Relaxed structures from a DFT study of Cl at the Σ7 (321)[-111] symmetric tilt grain boundary in fcc Cu

They can include metastable forms and reference structures, such as a clean host or a free molecule. Learned potentials proposed many of the starting structures, and made any amorphous part.

A periodic cell (ClCu199), relaxed in r2SCAN with the first 32 atoms held:
200
Lattice="8.2576 -3.8621 0 8.2576 7.7243 0 0 0 24.3917" pbc="T T T"
Cu 5.228 -0.902 0.662
Cu 3.164 2.96 0.662
Cu 9.357 2.96 0.662
Cu 7.293 6.822 0.662
Cu 3.298 0.558 1.048
Cu 9.491 0.558 1.048
Cu 7.427 4.42 1.048
Cu 13.62 4.42 1.048
Cu 9.492 -2.159 1.667
Cu 7.427 1.703 1.667
Cu 13.621 1.704 1.667
Cu 11.556 5.566 1.667
Cu 7.43 -0.774 1.836
Cu 5.365 3.088 1.836
Cu 11.559 3.088 1.836
Cu 9.494 6.95 1.836
Cu 4.968 -0.919 22.712
Cu 11.162 -0.919 22.712
Cu 9.097 2.943 22.712
Cu 15.29 2.943 22.712
Cu 6.919 -2.384 23.582
Cu 4.854 1.478 23.582
Cu 11.048 1.478 23.582
Cu 8.983 5.34 23.582
Cu 0.879 0.191 23.867
Cu 7.073 0.191 23.867
Cu 5.008 4.053 23.867
Cu 11.202 4.053 23.867
Cu 2.865 -1.233 23.986
Cu 9.059 -1.233 23.986
Cu 6.994 2.629 23.986
Cu 13.188 2.629 23.986
Cu 7.429 -3.179 2.496
Cu 5.366 0.685 2.492
Cu 11.558 0.684 2.493
Cu 9.496 4.544 2.498
Cu 5.383 -1.778 3.001
Cu 3.32 2.083 3.002
Cu 9.514 2.083 3.002
Cu 7.45 5.945 3.003
Cu 3.286 -0.412 3.407
Cu 9.479 -0.413 3.409
Cu 7.416 3.45 3.411
Cu 13.607 3.451 3.41
Cu 1.233 0.919 3.943
Cu 7.43 0.919 3.943
Cu 5.365 4.781 3.942
Cu 11.556 4.781 3.941
Cu 7.437 -1.529 4.369
Cu 5.375 2.331 4.368
Cu 11.565 2.332 4.371
Cu 9.502 6.194 4.372
Cu 5.356 -0.14 4.88
Cu 11.549 -0.142 4.878
Cu 9.485 3.718 4.887
Cu 15.678 3.719 4.884
Cu 3.299 1.229 5.353
Cu 9.491 1.229 5.359
Cu 7.427 5.092 5.359
Cu 13.621 5.098 5.353
Cu 3.295 -1.254 5.803
Cu 9.486 -1.252 5.802
Cu 7.423 2.605 5.807
Cu 13.616 2.608 5.801
Cu 1.232 0.114 6.309
Cu 7.427 0.113 6.308
Cu 5.361 3.971 6.302
Cu 11.553 3.975 6.304
Cu 7.424 -2.35 6.788
Cu 5.354 1.507 6.787
Cu 11.549 1.509 6.781
Cu 9.48 5.369 6.788
Cu 3.294 2.892 7.238
Cu 5.363 -0.957 7.252
Cu 9.487 2.894 7.257
Cu 7.424 6.764 7.255
Cu 3.294 0.401 7.732
Cu 9.492 0.387 7.746
Cu 7.421 4.254 7.738
Cu 13.618 4.269 7.714
Cu 9.485 -2.087 8.177
Cu 7.4 1.762 8.185
Cu 13.616 1.767 8.165
Cu 11.546 5.636 8.164
Cu 7.427 -0.715 8.709
Cu 5.354 3.14 8.699
Cu 11.552 3.136 8.718
Cu 9.496 7.009 8.7
Cu 7.415 -3.148 9.219
Cu 5.306 0.702 9.224
Cu 11.55 0.688 9.176
Cu 9.463 4.559 9.213
Cu 5.37 -1.763 9.589
Cu 3.292 2.109 9.593
Cu 9.442 2.076 9.557
Cu 7.454 5.961 9.585
Cu 13.667 3.402 10.034
Cu 3.276 -0.472 10.098
Cu 9.448 -0.502 10.137
Cu 7.395 3.38 10.113
Cu 1.206 0.939 10.515
Cu 7.328 0.899 10.528
Cu 5.343 4.801 10.508
Cu 11.52 4.839 10.492
Cu 7.475 -1.492 11.387
Cu 5.481 2.373 11.388
Cu 11.929 2.582 11.439
Cu 9.586 6.292 11.393
Cu 9.425 3.813 11.631
Cu 5.253 -0.236 11.671
Cu 11.629 -0.243 11.678
Cu 15.629 3.684 11.674
Cu 3.307 1.223 11.787
Cl 9.914 1.413 11.812
Cu 13.595 5.036 11.776
Cu 7.421 5.114 11.783
Cu 9.225 -2.943 12.859
Cu 7.012 0.888 12.887
Cu 13.376 0.944 12.899
Cu 11.306 4.762 12.869
Cu 9.034 -0.529 13.223
Cu 7.045 3.31 13.242
Cu 2.908 -0.561 13.258
Cu 13.279 3.35 13.372
Cu 4.987 -1.724 13.869
Cu 9.066 2.088 13.868
Cu 2.884 2.166 13.864
Cu 7.075 6.016 13.881
Cu 7.056 -3.091 14.068
Cu 4.908 0.738 14.104
Cu 9.111 4.601 14.055
Cu 11.226 0.71 14.241
Cu 7.035 -0.681 14.72
Cu 4.982 3.158 14.699
Cu 11.168 3.164 14.722
Cu 9.114 7.042 14.702
Cu 9.082 -2.069 15.206
Cu 7.008 1.774 15.212
Cu 11.147 5.633 15.214
Cu 13.238 1.781 15.252
Cu 2.907 0.408 15.636
Cu 9.116 0.398 15.64
Cu 7.054 4.267 15.622
Cu 13.244 4.287 15.669
Cu 9.105 2.926 16.134
Cu 4.97 -0.925 16.159
Cu 11.166 -0.946 16.18
Cu 15.3 2.944 16.157
Cu 7.033 -2.328 16.596
Cu 4.963 1.523 16.596
Cu 11.16 1.531 16.625
Cu 9.089 5.388 16.581
Cu 0.846 0.144 17.09
Cu 7.04 0.14 17.104
Cu 4.98 3.992 17.104
Cu 11.167 4.004 17.108
Cu 2.904 -1.236 17.576
Cu 9.097 -1.234 17.587
Cu 7.038 2.627 17.573
Cu 13.231 2.633 17.595
Cu 2.907 1.244 18.031
Cu 9.099 1.251 18.029
Cu 7.037 5.113 18.017
Cu 13.23 5.119 18.036
Cu 4.966 -0.114 18.527
Cu 11.161 -0.116 18.532
Cu 9.096 3.746 18.509
Cu 15.291 3.751 18.525
Cu 7.038 -1.505 19.015
Cu 4.975 2.353 19.011
Cu 11.168 2.358 19.017
Cu 9.103 6.22 19
Cu 9.097 -2.903 19.472
Cu 7.032 0.962 19.472
Cu 13.227 0.959 19.472
Cu 11.16 4.824 19.475
Cu 2.9 -0.395 19.963
Cu 9.094 -0.394 19.966
Cu 7.029 3.47 19.955
Cu 13.222 3.472 19.968
Cu 4.97 -1.765 20.395
Cu 2.908 2.093 20.393
Cu 9.1 2.096 20.39
Cu 7.037 5.956 20.387
Cu 7.025 -3.137 20.918
Cu 4.961 0.725 20.92
Cu 11.153 0.725 20.92
Cu 9.088 4.585 20.908
Cu 9.113 7.02 21.45
Cu 7.052 -0.701 21.455
Cu 4.988 3.16 21.452
Cu 11.179 3.159 21.456
Cu 9.079 -2.098 21.8
Cu 7.016 1.768 21.798
Cu 13.209 1.765 21.8
Cu 11.141 5.627 21.802
Cu 2.901 0.499 22.333
Cu 9.095 0.502 22.336
Cu 7.032 4.362 22.331
Cu 13.223 4.364 22.336

A periodic cell (ClCu199), relaxed in r2SCAN with the first 32 atoms held:
200
Lattice="8.2576 -3.8621 0 8.2576 7.7243 0 0 0 24.3917" pbc="T T T"
Cu 5.228 -0.902 0.662
Cu 3.164 2.96 0.662
Cu 9.357 2.96 0.662
Cu 7.293 6.822 0.662
Cu 3.298 0.558 1.048
Cu 9.491 0.558 1.048
Cu 7.427 4.42 1.048
Cu 13.62 4.42 1.048
Cu 9.492 -2.159 1.667
Cu 7.427 1.703 1.667
Cu 13.621 1.704 1.667
Cu 11.556 5.566 1.667
Cu 7.43 -0.774 1.836
Cu 5.365 3.088 1.836
Cu 11.559 3.088 1.836
Cu 9.494 6.95 1.836
Cu 4.968 -0.919 22.712
Cu 11.162 -0.919 22.712
Cu 9.097 2.943 22.712
Cu 15.29 2.943 22.712
Cu 6.919 -2.384 23.582
Cu 4.854 1.478 23.582
Cu 11.048 1.478 23.582
Cu 8.983 5.34 23.582
Cu 0.879 0.191 23.867
Cu 7.073 0.191 23.867
Cu 5.008 4.053 23.867
Cu 11.202 4.053 23.867
Cu 2.865 -1.233 23.986
Cu 9.059 -1.233 23.986
Cu 6.994 2.629 23.986
Cu 13.188 2.629 23.986
Cu 7.431 -3.182 2.491
Cu 5.367 0.681 2.493
Cu 11.561 0.679 2.493
Cu 9.496 4.541 2.496
Cu 5.384 -1.783 3
Cu 3.323 2.077 3.005
Cu 9.517 2.078 2.999
Cu 7.451 5.938 3
Cu 3.289 -0.418 3.412
Cu 9.483 -0.417 3.41
Cu 7.418 3.441 3.41
Cu 13.61 3.443 3.406
Cu 1.239 0.911 3.944
Cu 7.433 0.912 3.938
Cu 5.368 4.767 3.939
Cu 11.557 4.77 3.939
Cu 7.441 -1.539 4.361
Cu 5.379 2.32 4.376
Cu 11.571 2.32 4.368
Cu 9.505 6.183 4.37
Cu 5.36 -0.152 4.877
Cu 11.556 -0.154 4.882
Cu 9.49 3.705 4.884
Cu 15.683 3.707 4.87
Cu 13.622 5.079 5.346
Cu 3.306 1.216 5.367
Cu 9.501 1.226 5.354
Cu 7.434 5.075 5.354
Cu 3.298 -1.272 5.803
Cu 9.493 -1.265 5.801
Cu 7.433 2.594 5.805
Cu 13.622 2.59 5.793
Cu 1.241 0.091 6.303
Cu 7.432 0.101 6.291
Cu 5.37 3.954 6.306
Cu 11.558 3.954 6.302
Cu 7.422 -2.376 6.761
Cu 5.367 1.487 6.799
Cu 11.563 1.491 6.786
Cu 9.492 5.34 6.788
Cu 5.36 -0.984 7.237
Cu 7.431 6.736 7.233
Cu 3.304 2.881 7.255
Cu 9.5 2.88 7.279
Cu 3.309 0.368 7.749
Cu 9.505 0.393 7.717
Cu 7.433 4.235 7.737
Cu 13.617 4.231 7.72
Cu 9.488 -2.119 8.158
Cu 7.437 1.756 8.173
Cu 13.623 1.755 8.168
Cu 11.55 5.603 8.177
Cu 7.433 -0.728 8.65
Cu 5.375 3.119 8.708
Cu 11.558 3.117 8.704
Cu 9.505 6.96 8.684
Cu 7.408 -3.218 9.164
Cu 5.351 0.676 9.242
Cu 11.56 0.689 9.22
Cu 9.461 4.53 9.248
Cu 5.358 -1.801 9.563
Cu 3.321 2.067 9.588
Cu 7.444 5.942 9.574
Cu 9.525 2.053 9.659
Cu 9.525 -0.49 10.033
Cu 3.296 -0.529 10.129
Cu 7.431 3.356 10.11
Cu 13.599 3.354 10.114
Cu 1.24 0.879 10.471
Cu 7.432 0.926 10.502
Cu 11.511 4.748 10.511
Cu 5.379 4.786 10.499
Cu 7.419 -1.579 10.996
Cu 5.495 2.376 11.37
Cu 11.653 2.361 11.412
Cu 9.593 6.222 11.386
Cu 11.602 -0.2 11.606
Cu 5.329 -0.197 11.665
Cu 9.418 3.601 11.705
Cu 15.586 3.658 11.66
Cu 3.345 1.216 11.786
Cu 7.465 5.09 11.766
Cu 13.586 5.093 11.779
Cu 9.564 1.114 11.889
Cu 1.013 0.714 12.843
Cu 13.363 0.925 12.851
Cu 7.087 1.082 12.871
Cu 11.284 4.734 12.859
Cl 8.549 -0.879 12.955
Cu 2.949 -0.595 13.239
Cu 13.237 3.314 13.261
Cu 7.046 3.399 13.311
Cu 2.892 2.215 13.831
Cu 4.979 -1.73 13.886
Cu 9.109 2.244 13.888
Cu 7.052 6.011 13.86
Cu 4.934 0.778 14.042
Cu 11.187 0.831 14.027
Cu 7.002 -3.16 14.133
Cu 9.12 4.684 14.054
Cu 4.953 3.201 14.7
Cu 11.174 3.2 14.73
Cu 6.971 -0.623 14.787
Cu 9.098 7.046 14.759
Cu 9.083 -2.069 15.238
Cu 7.01 1.827 15.237
Cu 13.224 1.796 15.22
Cu 11.143 5.653 15.226
Cu 2.909 0.447 15.598
Cu 9.122 0.478 15.658
Cu 7.046 4.306 15.651
Cu 13.231 4.283 15.652
Cu 11.154 -0.891 16.129
Cu 4.946 -0.899 16.163
Cu 15.29 2.948 16.174
Cu 9.098 2.968 16.177
Cu 7.015 -2.312 16.598
Cu 11.162 1.549 16.591
Cu 4.954 1.55 16.59
Cu 9.087 5.404 16.612
Cu 0.841 0.163 17.11
Cu 7.039 0.17 17.116
Cu 4.974 4.013 17.099
Cu 11.167 4.022 17.113
Cu 2.896 -1.205 17.575
Cu 9.095 -1.204 17.567
Cu 13.224 2.641 17.583
Cu 7.029 2.655 17.596
Cu 2.905 1.277 18.013
Cu 9.1 1.279 18.045
Cu 7.032 5.131 18.038
Cu 13.222 5.134 18.031
Cu 4.961 -0.097 18.525
Cu 11.16 -0.098 18.518
Cu 9.093 3.768 18.538
Cu 15.281 3.768 18.529
Cu 7.034 -1.491 19.012
Cu 4.969 2.368 19.011
Cu 11.164 2.369 19.011
Cu 9.1 6.238 19.014
Cu 9.093 -2.881 19.468
Cu 7.027 0.975 19.476
Cu 13.222 0.971 19.472
Cu 11.155 4.84 19.475
Cu 2.898 -0.375 19.96
Cu 9.092 -0.381 19.954
Cu 7.025 3.482 19.972
Cu 13.217 3.48 19.964
Cu 4.969 -1.756 20.392
Cu 2.905 2.106 20.387
Cu 9.098 2.107 20.398
Cu 7.033 5.969 20.394
Cu 7.022 -3.127 20.922
Cu 4.957 0.734 20.922
Cu 11.151 0.734 20.919
Cu 9.085 4.601 20.926
Cu 7.05 -0.694 21.453
Cu 4.983 3.167 21.453
Cu 11.177 3.17 21.452
Cu 9.114 7.035 21.452
Cu 9.08 -2.087 21.797
Cu 7.013 1.771 21.802
Cu 13.205 1.772 21.799
Cu 11.142 5.639 21.799
Cu 2.9 0.504 22.335
Cu 9.094 0.501 22.331
Cu 7.026 4.367 22.34
Cu 13.22 4.367 22.335

A periodic cell (ClCu199), relaxed in r2SCAN with the first 32 atoms held:
200
Lattice="8.2576 -3.8621 0 8.2576 7.7243 0 0 0 24.3917" pbc="T T T"
Cu 5.228 -0.902 0.662
Cu 3.164 2.96 0.662
Cu 9.357 2.96 0.662
Cu 7.293 6.822 0.662
Cu 3.298 0.558 1.048
Cu 9.491 0.558 1.048
Cu 7.427 4.42 1.048
Cu 13.62 4.42 1.048
Cu 9.492 -2.159 1.667
Cu 7.427 1.703 1.667
Cu 13.621 1.704 1.667
Cu 11.556 5.566 1.667
Cu 7.43 -0.774 1.836
Cu 5.365 3.088 1.836
Cu 11.559 3.088 1.836
Cu 9.494 6.95 1.836
Cu 4.968 -0.919 22.712
Cu 11.162 -0.919 22.712
Cu 9.097 2.943 22.712
Cu 15.29 2.943 22.712
Cu 6.919 -2.384 23.582
Cu 4.854 1.478 23.582
Cu 11.048 1.478 23.582
Cu 8.983 5.34 23.582
Cu 0.879 0.191 23.867
Cu 7.073 0.191 23.867
Cu 5.008 4.053 23.867
Cu 11.202 4.053 23.867
Cu 2.865 -1.233 23.986
Cu 9.059 -1.233 23.986
Cu 6.994 2.629 23.986
Cu 13.188 2.629 23.986
Cu 7.431 -3.179 2.492
Cu 5.369 0.68 2.494
Cu 11.56 0.682 2.489
Cu 9.497 4.542 2.492
Cu 5.387 -1.782 3.001
Cu 3.323 2.081 3
Cu 9.517 2.078 3.003
Cu 7.453 5.942 2.998
Cu 3.291 -0.415 3.409
Cu 9.485 -0.415 3.411
Cu 7.42 3.443 3.411
Cu 13.611 3.446 3.406
Cu 1.24 0.916 3.939
Cu 7.436 0.915 3.946
Cu 5.369 4.775 3.936
Cu 11.561 4.772 3.94
Cu 7.445 -1.533 4.369
Cu 5.382 2.326 4.365
Cu 11.572 2.322 4.371
Cu 9.507 6.187 4.366
Cu 5.367 -0.149 4.88
Cu 11.557 -0.146 4.875
Cu 9.491 3.709 4.879
Cu 15.684 3.716 4.872
Cu 7.435 5.084 5.345
Cu 3.308 1.226 5.35
Cu 9.501 1.222 5.368
Cu 13.631 5.086 5.351
Cu 3.306 -1.266 5.795
Cu 9.498 -1.26 5.803
Cu 7.432 2.596 5.812
Cu 13.625 2.6 5.794
Cu 1.244 0.103 6.292
Cu 7.441 0.103 6.315
Cu 5.37 3.967 6.291
Cu 11.564 3.958 6.3
Cu 7.436 -2.362 6.782
Cu 5.367 1.494 6.779
Cu 11.559 1.495 6.795
Cu 9.498 5.353 6.777
Cu 5.376 -0.976 7.249
Cu 3.305 2.893 7.242
Cu 7.437 6.747 7.232
Cu 9.5 2.885 7.26
Cu 3.31 0.381 7.714
Cu 13.627 4.249 7.72
Cu 7.443 4.252 7.717
Cu 9.509 0.377 7.76
Cu 9.501 -2.103 8.171
Cu 7.429 1.748 8.192
Cu 13.627 1.762 8.156
Cu 11.565 5.617 8.16
Cu 7.449 -0.742 8.715
Cu 5.375 3.144 8.661
Cu 11.569 3.13 8.706
Cu 9.505 6.984 8.671
Cu 7.415 -3.193 9.184
Cu 5.364 0.669 9.213
Cu 11.542 0.697 9.249
Cu 9.489 4.56 9.227
Cu 5.388 -1.789 9.592
Cu 3.31 2.074 9.562
Cu 9.509 2.089 9.598
Cu 7.459 5.946 9.576
Cu 3.275 -0.49 10.073
Cu 7.442 3.381 10.07
Cu 13.64 3.373 10.07
Cu 9.507 -0.525 10.172
Cu 1.205 0.876 10.482
Cu 7.492 0.881 10.529
Cu 5.372 4.818 10.498
Cu 11.555 4.8 10.498
Cu 5.345 2.416 11.062
Cu 7.511 -1.603 11.245
Cu 11.754 2.449 11.394
Cu 9.605 6.236 11.377
Cu 5.16 -0.315 11.635
Cu 11.556 -0.206 11.676
Cu 15.636 3.627 11.659
Cu 9.461 3.674 11.657
Cu 3.256 1.23 11.771
Cu 9.7 1.261 11.786
Cu 13.647 5.025 11.796
Cu 7.466 5.071 11.77
Cl 6.675 1.217 12.715
Cu 9.198 -2.954 12.838
Cu 5.11 4.762 12.863
Cu 11.306 4.752 12.852
Cu 2.878 -0.566 13.249
Cu 9.075 -0.548 13.172
Cu 13.234 3.295 13.303
Cu 7.097 3.444 13.408
Cu 4.957 -1.741 13.875
Cu 2.882 2.165 13.864
Cu 9.149 2.182 13.861
Cu 7.048 6.006 13.866
Cu 7.023 -3.089 14.024
Cu 11.154 0.772 14.025
Cu 9.14 4.667 14.043
Cu 4.846 0.706 14.223
Cu 7.03 -0.686 14.726
Cu 11.178 3.191 14.722
Cu 9.082 7.064 14.709
Cu 4.932 3.202 14.758
Cu 9.052 -2.055 15.186
Cu 13.201 1.776 15.225
Cu 11.137 5.652 15.221
Cu 7.023 1.811 15.303
Cu 9.113 0.422 15.593
Cu 13.237 4.275 15.645
Cu 2.871 0.426 15.652
Cu 7.036 4.308 15.687
Cu 9.093 2.959 16.149
Cu 4.956 -0.925 16.169
Cu 11.144 -0.918 16.166
Cu 15.283 2.953 16.154
Cu 7.013 -2.328 16.59
Cu 4.946 1.537 16.624
Cu 11.147 1.533 16.589
Cu 9.087 5.415 16.594
Cu 7.035 0.143 17.1
Cu 0.829 0.162 17.095
Cu 4.962 4.014 17.127
Cu 11.159 4.011 17.101
Cu 2.894 -1.221 17.587
Cu 9.087 -1.222 17.571
Cu 7.025 2.649 17.614
Cu 13.22 2.636 17.584
Cu 2.893 1.26 18.038
Cu 9.093 1.262 18.012
Cu 7.031 5.136 18.041
Cu 13.218 5.12 18.027
Cu 4.958 -0.108 18.534
Cu 11.148 -0.105 18.526
Cu 9.09 3.762 18.52
Cu 15.282 3.762 18.522
Cu 7.031 -1.499 19.006
Cu 4.961 2.362 19.024
Cu 11.158 2.363 19.007
Cu 9.096 6.232 19.011
Cu 9.087 -2.893 19.474
Cu 7.025 0.966 19.472
Cu 13.217 0.969 19.482
Cu 11.153 4.829 19.473
Cu 2.894 -0.387 19.969
Cu 9.086 -0.385 19.956
Cu 7.024 3.48 19.971
Cu 13.216 3.475 19.961
Cu 4.966 -1.764 20.393
Cu 2.898 2.101 20.397
Cu 9.095 2.101 20.386
Cu 7.031 5.968 20.395
Cu 7.019 -3.13 20.919
Cu 4.955 0.73 20.925
Cu 11.147 0.73 20.919
Cu 9.084 4.594 20.918
Cu 7.048 -0.699 21.45
Cu 4.984 3.164 21.458
Cu 11.175 3.164 21.451
Cu 9.113 7.028 21.456
Cu 9.074 -2.091 21.799
Cu 7.013 1.768 21.8
Cu 13.204 1.77 21.802
Cu 11.139 5.631 21.801
Cu 2.899 0.504 22.339
Cu 9.093 0.502 22.332
Cu 7.028 4.366 22.338
Cu 13.221 4.363 22.334

A periodic cell (ClCu199), relaxed in r2SCAN with the first 32 atoms held:
200
Lattice="8.2576 -3.8621 0 8.2576 7.7243 0 0 0 24.3917" pbc="T T T"
Cu 5.228 -0.902 0.662
Cu 3.164 2.96 0.662
Cu 9.357 2.96 0.662
Cu 7.293 6.822 0.662
Cu 3.298 0.558 1.048
Cu 9.491 0.558 1.048
Cu 7.427 4.42 1.048
Cu 13.62 4.42 1.048
Cu 9.492 -2.159 1.667
Cu 7.427 1.703 1.667
Cu 13.621 1.704 1.667
Cu 11.556 5.566 1.667
Cu 7.43 -0.774 1.836
Cu 5.365 3.088 1.836
Cu 11.559 3.088 1.836
Cu 9.494 6.95 1.836
Cu 4.968 -0.919 22.712
Cu 11.162 -0.919 22.712
Cu 9.097 2.943 22.712
Cu 15.29 2.943 22.712
Cu 6.919 -2.384 23.582
Cu 4.854 1.478 23.582
Cu 11.048 1.478 23.582
Cu 8.983 5.34 23.582
Cu 0.879 0.191 23.867
Cu 7.073 0.191 23.867
Cu 5.008 4.053 23.867
Cu 11.202 4.053 23.867
Cu 2.865 -1.233 23.986
Cu 9.059 -1.233 23.986
Cu 6.994 2.629 23.986
Cu 13.188 2.629 23.986
Cu 7.427 -3.179 2.491
Cu 5.363 0.685 2.489
Cu 11.557 0.683 2.493
Cu 9.491 4.546 2.488
Cu 5.379 -1.779 2.998
Cu 3.315 2.084 3.005
Cu 9.511 2.084 3
Cu 7.443 5.944 3.001
Cu 3.281 -0.409 3.409
Cu 9.475 -0.41 3.408
Cu 7.408 3.449 3.406
Cu 13.6 3.45 3.406
Cu 1.228 0.921 3.942
Cu 7.423 0.925 3.935
Cu 5.355 4.779 3.942
Cu 11.546 4.78 3.938
Cu 7.429 -1.528 4.362
Cu 5.364 2.331 4.373
Cu 11.559 2.331 4.37
Cu 9.493 6.194 4.363
Cu 5.344 -0.136 4.872
Cu 11.542 -0.141 4.883
Cu 9.473 3.721 4.875
Cu 15.665 3.72 4.873
Cu 13.604 5.094 5.346
Cu 3.287 1.233 5.367
Cu 9.485 1.237 5.356
Cu 7.415 5.087 5.352
Cu 3.278 -1.254 5.8
Cu 9.477 -1.251 5.8
Cu 7.411 2.612 5.806
Cu 13.603 2.605 5.8
Cu 1.22 0.111 6.297
Cu 7.412 0.125 6.277
Cu 5.35 3.974 6.309
Cu 11.539 3.972 6.296
Cu 7.401 -2.354 6.764
Cu 5.339 1.51 6.798
Cu 11.537 1.508 6.793
Cu 9.464 5.365 6.778
Cu 5.333 -0.956 7.228
Cu 9.474 2.908 7.25
Cu 7.406 6.747 7.233
Cu 3.279 2.904 7.257
Cu 3.28 0.396 7.75
Cu 9.475 0.405 7.724
Cu 7.412 4.263 7.747
Cu 13.591 4.253 7.715
Cu 9.452 -2.092 8.166
Cu 7.401 1.777 8.17
Cu 13.594 1.771 8.179
Cu 11.508 5.627 8.161
Cu 7.383 -0.692 8.634
Cu 5.342 3.144 8.71
Cu 11.538 3.142 8.698
Cu 9.475 6.991 8.679
Cu 7.366 -3.182 9.15
Cu 11.52 0.72 9.248
Cu 9.444 4.569 9.238
Cu 5.315 0.703 9.254
Cu 5.311 -1.771 9.529
Cu 3.28 2.107 9.585
Cu 9.48 2.108 9.586
Cu 7.427 5.981 9.598
Cu 9.479 -0.44 10.046
Cu 3.274 -0.511 10.141
Cu 7.404 3.391 10.105
Cu 13.6 3.392 10.103
Cu 1.23 0.843 10.476
Cu 7.382 0.994 10.508
Cu 5.338 4.801 10.511
Cu 11.501 4.777 10.504
Cu 5.475 2.417 11.45
Cu 11.693 2.411 11.436
Cu 9.584 6.248 11.453
Cl 7.921 -1.519 11.652
Cu 11.518 -0.166 11.674
Cu 5.27 -0.136 11.687
Cu 15.551 3.6 11.732
Cu 9.443 3.687 11.676
Cu 13.567 5.138 11.743
Cu 3.298 1.259 11.775
Cu 9.545 1.267 11.78
Cu 7.445 5.075 11.776
Cu 1.046 0.789 12.919
Cu 7.152 0.995 12.895
Cu 11.322 4.733 12.868
Cu 5.133 4.766 12.868
Cu 2.999 -0.583 13.233
Cu 13.315 3.329 13.253
Cu 7.095 3.352 13.307
Cu 9.187 -0.454 13.393
Cu 5.03 -1.748 13.891
Cu 2.961 2.142 13.883
Cu 9.147 2.137 13.888
Cu 7.103 5.991 13.882
Cu 5.008 0.738 14.087
Cu 11.224 0.767 14.067
Cu 9.158 4.605 14.079
Cu 7.071 -3.159 14.194
Cu 5.016 3.169 14.713
Cu 11.217 3.166 14.712
Cu 9.154 7.004 14.748
Cu 7.063 -0.673 14.759
Cu 9.118 -2.094 15.242
Cu 7.054 1.781 15.244
Cu 13.254 1.775 15.214
Cu 11.188 5.627 15.222
Cu 2.953 0.402 15.63
Cu 9.144 0.419 15.682
Cu 7.089 4.271 15.652
Cu 13.27 4.259 15.658
Cu 4.997 -0.931 16.17
Cu 11.196 -0.925 16.161
Cu 9.139 2.937 16.169
Cu 15.326 2.914 16.186
Cu 7.055 -2.336 16.621
Cu 4.987 1.525 16.597
Cu 11.194 1.527 16.598
Cu 9.125 5.38 16.611
Cu 0.874 0.133 17.116
Cu 7.063 0.143 17.13
Cu 5.004 3.998 17.102
Cu 11.198 3.997 17.108
Cu 2.928 -1.236 17.582
Cu 9.124 -1.234 17.597
Cu 7.06 2.628 17.592
Cu 13.254 2.623 17.589
Cu 2.928 1.251 18.023
Cu 9.127 1.256 18.04
Cu 7.059 5.106 18.041
Cu 13.249 5.113 18.036
Cu 4.986 -0.114 18.531
Cu 11.183 -0.114 18.526
Cu 9.118 3.748 18.533
Cu 15.309 3.747 18.537
Cu 7.057 -1.507 19.023
Cu 4.992 2.354 19.013
Cu 11.188 2.355 19.015
Cu 9.121 6.216 19.021
Cu 9.114 -2.903 19.48
Cu 7.049 0.961 19.486
Cu 13.242 0.957 19.477
Cu 11.176 4.822 19.477
Cu 2.915 -0.393 19.962
Cu 9.11 -0.392 19.97
Cu 7.044 3.466 19.972
Cu 13.236 3.469 19.968
Cu 4.984 -1.769 20.396
Cu 2.921 2.095 20.391
Cu 9.115 2.096 20.396
Cu 7.048 5.955 20.395
Cu 7.035 -3.137 20.924
Cu 4.969 0.725 20.921
Cu 11.164 0.725 20.92
Cu 9.1 4.588 20.924
Cu 7.058 -0.704 21.459
Cu 4.994 3.158 21.457
Cu 11.188 3.16 21.458
Cu 9.123 7.021 21.458
Cu 9.087 -2.096 21.802
Cu 7.021 1.764 21.805
Cu 13.214 1.765 21.8
Cu 11.152 5.63 21.799
Cu 2.906 0.501 22.334
Cu 9.1 0.502 22.337
Cu 7.034 4.363 22.338
Cu 13.227 4.364 22.339
